Relaxed structures from a DFT study of the Σ41 (338)[1-10] symmetric tilt grain boundary in bcc W

They can include metastable forms and reference structures, such as a clean host or a free molecule. Learned potentials proposed many of the starting structures, and made any amorphous part.

One form of the boundary (W74), relaxed in r2SCAN:
74
Lattice="4.4816 0 0 -2.2408 10.1457 0 0 0 26.5063" pbc="T T T"
W 1.12 5.82 0.233
W 1.12 3.125 0.513
W 1.12 0.417 0.896
W -1.12 7.813 1.29
W -1.12 5.105 1.617
W 3.361 2.396 1.931
W 1.12 9.788 2.313
W 1.12 7.081 2.721
W 1.12 4.393 3.006
W 1.12 1.652 3.304
W -1.12 9.039 3.721
W -1.12 6.375 4.134
W 3.361 3.666 4.36
W 3.361 0.869 4.665
W 1.12 8.313 5.304
W 1.12 5.636 5.541
W 1.12 2.885 5.696
W 1.12 0.051 6.019
W -1.12 7.596 6.756
W 3.361 2.074 6.931
W 3.361 4.843 6.864
W 1.12 1.253 8.221
W 1.12 4.01 8.238
W 1.12 6.774 8.274
W 1.12 9.477 8.499
W 3.361 2.075 9.52
W 3.361 4.813 9.629
W -1.12 7.538 9.775
W 1.12 0.02 10.424
W 1.12 2.843 10.78
W 1.12 5.575 10.961
W 1.12 8.249 11.216
W 3.361 0.813 11.776
W 3.361 3.604 12.126
W -1.12 6.303 12.368
W -1.12 8.98 12.742
W 1.12 1.59 13.159
W 1.12 4.326 13.487
W 1.12 7.021 13.766
W 1.12 9.729 14.149
W 3.361 2.332 14.543
W 3.361 5.041 14.87
W -1.12 7.749 15.184
W 1.12 0.358 15.566
W 1.12 3.065 15.975
W 1.12 5.753 16.259
W 1.12 8.494 16.557
W 3.361 1.107 16.974
W 3.361 3.771 17.387
W -1.12 6.479 17.613
W -1.12 9.276 17.918
W 1.12 1.833 18.557
W 1.12 4.51 18.794
W 1.12 7.26 18.95
W 1.12 10.095 19.273
W 3.361 2.55 20.009
W -1.12 5.303 20.117
W -1.12 8.072 20.184
W 1.12 3.372 21.527
W 1.12 6.136 21.491
W 1.12 8.892 21.474
W 1.12 0.669 21.752
W -1.12 8.071 22.773
W -1.12 5.333 22.882
W 3.361 2.608 23.029
W 1.12 10.125 23.677
W 1.12 7.303 24.033
W 1.12 4.571 24.214
W 1.12 1.896 24.469
W -1.12 9.333 25.029
W -1.12 6.542 25.379
W 3.361 3.843 25.621
W 3.361 1.165 25.995
W 1.12 8.555 26.412

One form of the boundary (W72), relaxed in r2SCAN:
72
Lattice="4.4816 0 0 -2.2408 10.1457 0 0 0 25.8027" pbc="T T T"
W 1.12 9.201 0.194
W 1.12 6.487 0.549
W 1.12 3.737 0.864
W 1.12 1.008 1.212
W -1.12 8.459 1.64
W -1.12 5.756 1.936
W 3.361 3.001 2.225
W 3.361 0.261 2.63
W 1.12 7.743 3.053
W 1.12 5.027 3.28
W 1.12 2.225 3.584
W -1.12 9.672 4.219
W -1.12 6.999 4.463
W 3.361 4.244 4.614
W 3.361 1.407 4.937
W 1.12 8.958 5.676
W 1.12 3.432 5.846
W 1.12 6.202 5.783
W 3.361 2.622 7.133
W -1.12 5.368 7.157
W -1.12 8.134 7.198
W 1.12 0.695 7.455
W 1.12 3.429 8.439
W 1.12 6.168 8.547
W 1.12 8.891 8.699
W 3.361 1.373 9.334
W 3.361 4.192 9.698
W -1.12 6.928 9.875
W -1.12 9.603 10.146
W 1.12 2.161 10.692
W 1.12 4.952 11.043
W 1.12 7.666 11.287
W 3.361 0.195 11.664
W 3.361 2.926 12.077
W -1.12 5.675 12.388
W -1.12 8.392 12.677
W 1.12 0.945 13.095
W 1.12 3.659 13.451
W 1.12 6.409 13.765
W 1.12 9.138 14.113
W 3.361 1.687 14.541
W 3.361 4.389 14.837
W -1.12 7.145 15.126
W -1.12 9.885 15.531
W 1.12 2.403 15.955
W 1.12 5.118 16.181
W 1.12 7.921 16.485
W 3.361 0.473 17.12
W 3.361 3.147 17.365
W -1.12 5.902 17.515
W -1.12 8.739 17.838
W 1.12 1.188 18.578
W 1.12 3.944 18.685
W 1.12 6.714 18.747
W -1.12 7.524 20.034
W 3.361 2.011 20.099
W 3.361 4.778 20.058
W 1.12 9.451 20.356
W 1.12 6.717 21.341
W 1.12 3.978 21.448
W 1.12 1.254 21.601
W -1.12 8.773 22.235
W -1.12 5.954 22.599
W 3.361 3.218 22.776
W 3.361 0.543 23.048
W 1.12 7.985 23.593
W 1.12 5.193 23.944
W 1.12 2.48 24.188
W -1.12 9.951 24.565
W -1.12 7.22 24.979
W 3.361 4.47 25.289
W 3.361 1.753 25.578

One form of the boundary (W146), relaxed in r2SCAN:
146
Lattice="8.9633 0 0 2.2408 10.1457 0 0 0 26.1388" pbc="T T T"
W 2.245 6.816 0.015
W 6.72 6.816 0.045
W 2.246 4.092 0.422
W 6.722 4.09 0.462
W 2.24 1.397 0.796
W 6.721 1.397 0.804
W 4.482 8.821 1.076
W 8.96 8.809 1.087
W 8.956 6.046 1.435
W 4.488 6.057 1.432
W 4.49 3.362 1.917
W 8.961 3.356 1.92
W 4.492 0.665 2.194
W 8.951 0.668 2.18
W 2.221 8.069 2.421
W 6.731 8.055 2.45
W 2.239 5.298 2.797
W 6.729 5.285 2.895
W 2.233 2.626 3.316
W 6.737 2.644 3.358
W 4.482 10.08 3.537
W 8.955 10.08 3.539
W 4.488 7.331 3.709
W 8.921 7.294 3.767
W 4.419 4.59 4.478
W 9.125 4.482 4.7
W 8.99 1.826 4.786
W 4.458 1.863 4.775
W 6.727 9.236 4.879
W 2.221 9.272 4.863
W 2.059 6.533 5.024
W 6.876 6.407 5.21
W 6.748 3.833 6.019
W 6.717 1.101 6.104
W 8.952 8.504 6.121
W 4.468 7.035 6.201
W 2.253 2.339 6.312
W 4.47 9.757 6.252
W 2.297 4.927 6.968
W 2.252 7.776 7.41
W 6.696 7.808 7.428
W 4.505 0.361 7.521
W 8.938 0.354 7.524
W 8.897 3.095 7.632
W 4.574 3.042 7.651
W 8.894 5.801 7.969
W 4.548 5.722 8.347
W 8.961 8.544 8.744
W 4.47 8.565 8.742
W 2.241 1.145 8.921
W 6.726 1.126 8.933
W 6.739 3.818 9.154
W 2.232 3.793 9.263
W 2.23 6.498 9.698
W 6.739 6.525 9.708
W 2.251 9.284 10.056
W 6.711 9.297 10.061
W 4.483 1.855 10.3
W 8.964 1.857 10.287
W 8.95 4.561 10.592
W 4.492 4.538 10.687
W 4.48 7.272 11.095
W 8.966 7.273 11.07
W 4.479 10.022 11.421
W 8.967 10.028 11.412
W 2.235 2.589 11.718
W 6.727 2.597 11.706
W 2.234 5.303 12.09
W 6.727 5.306 12.093
W 2.237 8.017 12.48
W 6.725 8.026 12.48
W 4.485 0.603 12.793
W 8.963 0.598 12.783
W 4.484 3.33 13.115
W 8.959 3.329 13.084
W 4.482 6.055 13.531
W 8.958 6.054 13.492
W 4.483 8.749 13.873
W 8.964 8.748 13.865
W 6.722 1.324 14.145
W 2.244 1.337 14.157
W 2.248 4.1 14.505
W 6.716 4.088 14.502
W 2.243 6.79 14.989
W 6.714 6.784 14.986
W 2.253 9.478 15.249
W 6.712 9.481 15.263
W 4.474 2.091 15.52
W 8.983 2.076 15.49
W 8.965 4.848 15.867
W 4.475 4.86 15.965
W 4.467 7.501 16.427
W 8.971 7.52 16.385
W 2.249 0.066 16.608
W 6.722 0.065 16.606
W 6.716 2.815 16.778
W 2.283 2.852 16.836
W 6.786 5.556 17.548
W 2.079 5.664 17.77
W 6.746 8.283 17.844
W 4.477 0.91 17.948
W 8.983 0.874 17.933
W 2.214 8.319 17.855
W 9.145 3.613 18.093
W 4.328 3.738 18.279
W 4.456 6.313 19.089
W 2.252 1.642 19.191
W 4.487 9.045 19.173
W 6.734 0.389 19.321
W 6.736 3.111 19.27
W 8.951 7.807 19.382
W 8.907 5.219 20.037
W 4.509 2.338 20.497
W 8.952 2.37 20.479
W 2.266 9.791 20.593
W 6.699 9.785 20.59
W 2.307 7.05 20.701
W 6.63 7.104 20.72
W 2.31 4.345 21.039
W 6.656 4.424 21.416
W 2.243 1.601 21.814
W 6.734 1.58 21.812
W 4.478 9.02 22.002
W 8.963 9 21.99
W 4.465 6.328 22.224
W 8.972 6.353 22.332
W 4.465 3.62 22.778
W 8.974 3.648 22.768
W 4.493 0.849 23.131
W 8.953 0.862 23.126
W 2.24 8.289 23.356
W 6.721 8.291 23.369
W 2.254 5.585 23.661
W 6.712 5.608 23.756
W 2.238 2.872 24.139
W 6.724 2.874 24.165
W 2.237 0.118 24.482
W 6.725 0.124 24.491
W 4.477 7.549 24.776
W 8.97 7.557 24.787
W 4.477 4.839 25.162
W 8.97 4.843 25.159
W 4.479 2.119 25.55
W 8.967 2.129 25.55
W 2.241 9.548 25.853
W 6.719 9.543 25.862

The cleaved cell (W74), relaxed in r2SCAN:
74
Lattice="4.4816 0 0 -2.2408 10.1457 0 0 0 39.5063" pbc="T T F"
W 1.122 1.342 7.044
W 1.122 3.957 7.347
W 1.122 6.722 7.694
W 1.122 9.438 7.977
W 3.363 2.058 8.232
W 3.363 4.785 8.537
W -1.119 7.534 8.901
W 1.122 0.108 9.247
W 1.122 2.868 9.652
W 1.122 5.581 9.977
W 1.122 8.304 10.326
W 3.363 0.874 10.696
W 3.363 3.59 11.032
W -1.119 6.296 11.362
W -1.119 9.02 11.732
W 1.122 1.595 12.095
W 1.122 4.309 12.453
W 1.122 7.026 12.774
W 1.122 9.763 13.126
W 3.363 2.343 13.499
W 3.363 5.035 13.83
W -1.119 7.767 14.153
W 1.122 0.375 14.518
W 1.122 3.073 14.926
W 1.122 5.767 15.224
W 1.122 8.52 15.529
W 3.363 1.125 15.942
W 3.363 3.784 16.342
W -1.119 6.488 16.572
W -1.119 9.289 16.887
W 1.122 1.842 17.512
W 1.122 4.511 17.755
W 1.122 7.265 17.915
W 1.122 10.104 18.244
W 3.363 2.557 18.983
W -1.119 5.302 19.078
W -1.119 8.064 19.146
W 1.122 6.133 20.448
W 1.122 8.89 20.436
W 1.122 3.372 20.484
W 1.122 0.664 20.678
W -1.119 8.07 21.731
W -1.119 5.329 21.836
W 3.363 2.602 21.993
W 1.122 10.124 22.637
W 1.122 7.302 22.993
W 1.122 4.569 23.175
W 1.122 1.896 23.433
W -1.119 9.342 23.984
W -1.119 6.545 24.334
W 3.363 3.838 24.582
W 3.363 1.168 24.962
W 1.122 8.562 25.372
W 1.122 5.811 25.692
W 1.122 3.116 25.982
W 1.122 0.419 26.364
W -1.119 7.822 26.735
W -1.119 5.086 27.062
W 3.363 2.381 27.405
W 1.122 9.81 27.781
W 1.122 7.084 28.152
W 1.122 4.372 28.474
W 1.122 1.667 28.806
W -1.119 9.1 29.176
W -1.119 6.37 29.532
W 3.363 3.654 29.856
W 3.363 0.896 30.258
W 1.122 8.322 30.611
W 1.122 5.571 30.968
W 1.122 2.846 31.273
W 1.122 0.084 31.532
W -1.119 7.515 31.812
W 3.363 4.743 32.158
W 3.363 2.128 32.462
